Relaxed structures: Y3AlN

Biaxial strain was applied to Y3AlN in the (111) plane. Positive strain is tensile. Indices refer to the conventional cell of the ordered crystal (Pm-3m). The atoms and the rest of the lattice relaxed, so that the only stress is the imposed one.

Y3AlN (Pm-3m), relaxed in TM (VASP):
{"group": "Pm-3m", "cell": {"a": 4.751}, "sites": [["Al", "1a", 0, 0, 0], ["N", "1b", 0.5, 0.5, 0.5], ["Y", "3c", 0, 0.5, 0.5]]}

Y3AlN (Pm-3m), relaxed in BLYP (SIESTA):
{"group": "Pm-3m", "cell": {"a": 4.843}, "sites": [["Al", "1a", 0, 0, 0], ["N", "1b", 0.5, 0.5, 0.5], ["Y", "3c", 0, 0.5, 0.5]]}

Y3AlN (Pm-3m), -1.6% biaxial strain in the (111) plane, relaxed in r2SCAN (our DFT code):
{"group": "R-3m", "cell": {"a": 6.636, "c": 8.328}, "sites": [["Al", "3a", 0, 0, 0], ["N", "3b", 0, 0, 0.5], ["Y", "9e", 0, 0.5, 0]]}

Y3AlN (Pm-3m), -1.6% biaxial strain in the (111) plane, relaxed in PBEsol (our DFT code):
{"group": "R-3m", "cell": {"a": 6.575, "c": 8.258}, "sites": [["Al", "3a", 0, 0, 0], ["N", "3b", 0, 0, 0.5], ["Y", "9e", 0, 0.5, 0]]}

Y3AlN (Pm-3m), -1.6% biaxial strain in the (111) plane, relaxed in r2SCAN+rVV10 (our DFT code):
{"group": "R-3m", "cell": {"a": 6.62, "c": 8.308}, "sites": [["Al", "3a", 0, 0, 0], ["N", "3b", 0, 0, 0.5], ["Y", "9e", 0, 0.5, 0]]}

Y3AlN (Pm-3m), -1.6% biaxial strain in the (111) plane, relaxed in TM (VASP):
{"group": "R-3m", "cell": {"a": 6.611, "c": 8.299}, "sites": [["Al", "3a", 0, 0, 0], ["N", "3b", 0, 0, 0.5], ["Y", "9e", 0, 0.5, 0]]}

Y3AlN (Pm-3m), -1.6% biaxial strain in the (111) plane, relaxed in HSE06 (our DFT code):
{"group": "R-3m", "cell": {"a": 6.624, "c": 8.31}, "sites": [["Al", "3a", 0, 0, 0], ["N", "3b", 0, 0, 0.5], ["Y", "9e", 0, 0.5, 0]]}

Y3AlN (Pm-3m), -1.6% biaxial strain in the (111) plane, relaxed in BLYP (SIESTA):
{"group": "R-3m", "cell": {"a": 6.739, "c": 8.467}, "sites": [["Al", "3a", 0, 0, 0], ["N", "3b", 0, 0, 0.5], ["Y", "9e", 0, 0.5, 0]]}

Y3AlN (Pm-3m), -0.8% biaxial strain in the (111) plane, relaxed in r2SCAN (our DFT code):
{"group": "R-3m", "cell": {"a": 6.69, "c": 8.293}, "sites": [["Al", "3a", 0, 0, 0], ["N", "3b", 0, 0, 0.5], ["Y", "9e", 0, 0.5, 0]]}

Y3AlN (Pm-3m), -0.8% biaxial strain in the (111) plane, relaxed in PBEsol (our DFT code):
{"group": "R-3m", "cell": {"a": 6.629, "c": 8.221}, "sites": [["Al", "3a", 0, 0, 0], ["N", "3b", 0, 0, 0.5], ["Y", "9e", 0, 0.5, 0]]}

Y3AlN (Pm-3m), -0.8% biaxial strain in the (111) plane, relaxed in r2SCAN+rVV10 (our DFT code):
{"group": "R-3m", "cell": {"a": 6.674, "c": 8.273}, "sites": [["Al", "3a", 0, 0, 0], ["N", "3b", 0, 0, 0.5], ["Y", "9e", 0, 0.5, 0]]}

Y3AlN (Pm-3m), -0.8% biaxial strain in the (111) plane, relaxed in TM (VASP):
{"group": "R-3m", "cell": {"a": 6.665, "c": 8.263}, "sites": [["Al", "3a", 0, 0, 0], ["N", "3b", 0, 0, 0.5], ["Y", "9e", 0, 0.5, 0]]}

Y3AlN (Pm-3m), -0.8% biaxial strain in the (111) plane, relaxed in HSE06 (our DFT code):
{"group": "R-3m", "cell": {"a": 6.678, "c": 8.276}, "sites": [["Al", "3a", 0, 0, 0], ["N", "3b", 0, 0, 0.5], ["Y", "9e", 0, 0.5, 0]]}

Y3AlN (Pm-3m), -0.8% biaxial strain in the (111) plane, relaxed in BLYP (SIESTA):
{"group": "R-3m", "cell": {"a": 6.794, "c": 8.427}, "sites": [["Al", "3a", 0, 0, 0], ["N", "3b", 0, 0, 0.5], ["Y", "9e", 0, 0.5, 0]]}

Y3AlN (Pm-3m), +0.8% biaxial strain in the (111) plane, relaxed in r2SCAN (our DFT code):
{"group": "R-3m", "cell": {"a": 6.798, "c": 8.228}, "sites": [["Al", "3a", 0, 0, 0], ["N", "3b", 0, 0, 0.5], ["Y", "9e", 0, 0.5, 0]]}

Y3AlN (Pm-3m), +0.8% biaxial strain in the (111) plane, relaxed in PBEsol (our DFT code):
{"group": "R-3m", "cell": {"a": 6.736, "c": 8.149}, "sites": [["Al", "3a", 0, 0, 0], ["N", "3b", 0, 0, 0.5], ["Y", "9e", 0, 0.5, 0]]}

Y3AlN (Pm-3m), +0.8% biaxial strain in the (111) plane, relaxed in r2SCAN+rVV10 (our DFT code):
{"group": "R-3m", "cell": {"a": 6.781, "c": 8.207}, "sites": [["Al", "3a", 0, 0, 0], ["N", "3b", 0, 0, 0.5], ["Y", "9e", 0, 0.5, 0]]}

Y3AlN (Pm-3m), +0.8% biaxial strain in the (111) plane, relaxed in TM (VASP):
{"group": "R-3m", "cell": {"a": 6.773, "c": 8.195}, "sites": [["Al", "3a", 0, 0, 0], ["N", "3b", 0, 0, 0.5], ["Y", "9e", 0, 0.5, 0]]}

Y3AlN (Pm-3m), +0.8% biaxial strain in the (111) plane, relaxed in HSE06 (our DFT code):
{"group": "R-3m", "cell": {"a": 6.785, "c": 8.213}, "sites": [["Al", "3a", 0, 0, 0], ["N", "3b", 0, 0, 0.5], ["Y", "9e", 0, 0.5, 0]]}

Y3AlN (Pm-3m), +0.8% biaxial strain in the (111) plane, relaxed in BLYP (SIESTA):
{"group": "R-3m", "cell": {"a": 6.904, "c": 8.351}, "sites": [["Al", "3a", 0, 0, 0], ["N", "3b", 0, 0, 0.5], ["Y", "9e", 0, 0.5, 0]]}

Y3AlN (Pm-3m), +1.6% biaxial strain in the (111) plane, relaxed in r2SCAN (our DFT code):
{"group": "R-3m", "cell": {"a": 6.852, "c": 8.196}, "sites": [["Al", "3a", 0, 0, 0], ["N", "3b", 0, 0, 0.5], ["Y", "9e", 0, 0.5, 0]]}

Y3AlN (Pm-3m), +1.6% biaxial strain in the (111) plane, relaxed in PBEsol (our DFT code):
{"group": "R-3m", "cell": {"a": 6.789, "c": 8.115}, "sites": [["Al", "3a", 0, 0, 0], ["N", "3b", 0, 0, 0.5], ["Y", "9e", 0, 0.5, 0]]}

Y3AlN (Pm-3m), +1.6% biaxial strain in the (111) plane, relaxed in LDA (VASP):
{"group": "R-3m", "cell": {"a": 6.734, "c": 8.043}, "sites": [["Al", "3a", 0, 0, 0], ["N", "3b", 0, 0, 0.5], ["Y", "9e", 0, 0.5, 0]]}

Y3AlN (Pm-3m), +1.6% biaxial strain in the (111) plane, relaxed in r2SCAN+rVV10 (our DFT code):
{"group": "R-3m", "cell": {"a": 6.835, "c": 8.175}, "sites": [["Al", "3a", 0, 0, 0], ["N", "3b", 0, 0, 0.5], ["Y", "9e", 0, 0.5, 0]]}

Y3AlN (Pm-3m), +1.6% biaxial strain in the (111) plane, relaxed in TM (VASP):
{"group": "R-3m", "cell": {"a": 6.826, "c": 8.163}, "sites": [["Al", "3a", 0, 0, 0], ["N", "3b", 0, 0, 0.5], ["Y", "9e", 0, 0.5, 0]]}

Y3AlN (Pm-3m), +1.6% biaxial strain in the (111) plane, relaxed in HSE06 (our DFT code):
{"group": "R-3m", "cell": {"a": 6.839, "c": 8.183}, "sites": [["Al", "3a", 0, 0, 0], ["N", "3b", 0, 0, 0.5], ["Y", "9e", 0, 0.5, 0]]}

Y3AlN (Pm-3m), +1.6% biaxial strain in the (111) plane, relaxed in BLYP (SIESTA):
{"group": "R-3m", "cell": {"a": 6.958, "c": 8.316}, "sites": [["Al", "3a", 0, 0, 0], ["N", "3b", 0, 0, 0.5], ["Y", "9e", 0, 0.5, 0]]}

Y3AlN (Pm-3m), +1.6% biaxial strain in the (111) plane, other dimensions held, relaxed in r2SCAN (our DFT code):
{"group": "R-3m", "cell": {"a": 6.852, "c": 8.26}, "sites": [["Al", "3a", 0, 0, 0], ["N", "3b", 0, 0, 0.5], ["Y", "9e", 0, 0.5, 0]]}

Y3AlN (Pm-3m), +1.6% biaxial strain in the (111) plane, other dimensions held, relaxed in PBEsol (our DFT code):
{"group": "R-3m", "cell": {"a": 6.789, "c": 8.184}, "sites": [["Al", "3a", 0, 0, 0], ["N", "3b", 0, 0, 0.5], ["Y", "9e", 0, 0.5, 0]]}

Y3AlN (Pm-3m), +1.6% biaxial strain in the (111) plane, other dimensions held, relaxed in r2SCAN+rVV10 (our DFT code):
{"group": "R-3m", "cell": {"a": 6.835, "c": 8.239}, "sites": [["Al", "3a", 0, 0, 0], ["N", "3b", 0, 0, 0.5], ["Y", "9e", 0, 0.5, 0]]}

Y3AlN (Pm-3m), +1.6% biaxial strain in the (111) plane, other dimensions held, relaxed in TM (VASP):
{"group": "R-3m", "cell": {"a": 6.826, "c": 8.229}, "sites": [["Al", "3a", 0, 0, 0], ["N", "3b", 0, 0, 0.5], ["Y", "9e", 0, 0.5, 0]]}

Y3AlN (Pm-3m), +1.6% biaxial strain in the (111) plane, other dimensions held, relaxed in HSE06 (our DFT code):
{"group": "R-3m", "cell": {"a": 6.839, "c": 8.244}, "sites": [["Al", "3a", 0, 0, 0], ["N", "3b", 0, 0, 0.5], ["Y", "9e", 0, 0.5, 0]]}

Y3AlN (Pm-3m), +1.6% biaxial strain in the (111) plane, other dimensions held, relaxed in BLYP (SIESTA):
{"group": "R-3m", "cell": {"a": 6.958, "c": 8.388}, "sites": [["Al", "3a", 0, 0, 0], ["N", "3b", 0, 0, 0.5], ["Y", "9e", 0, 0.5, 0]]}
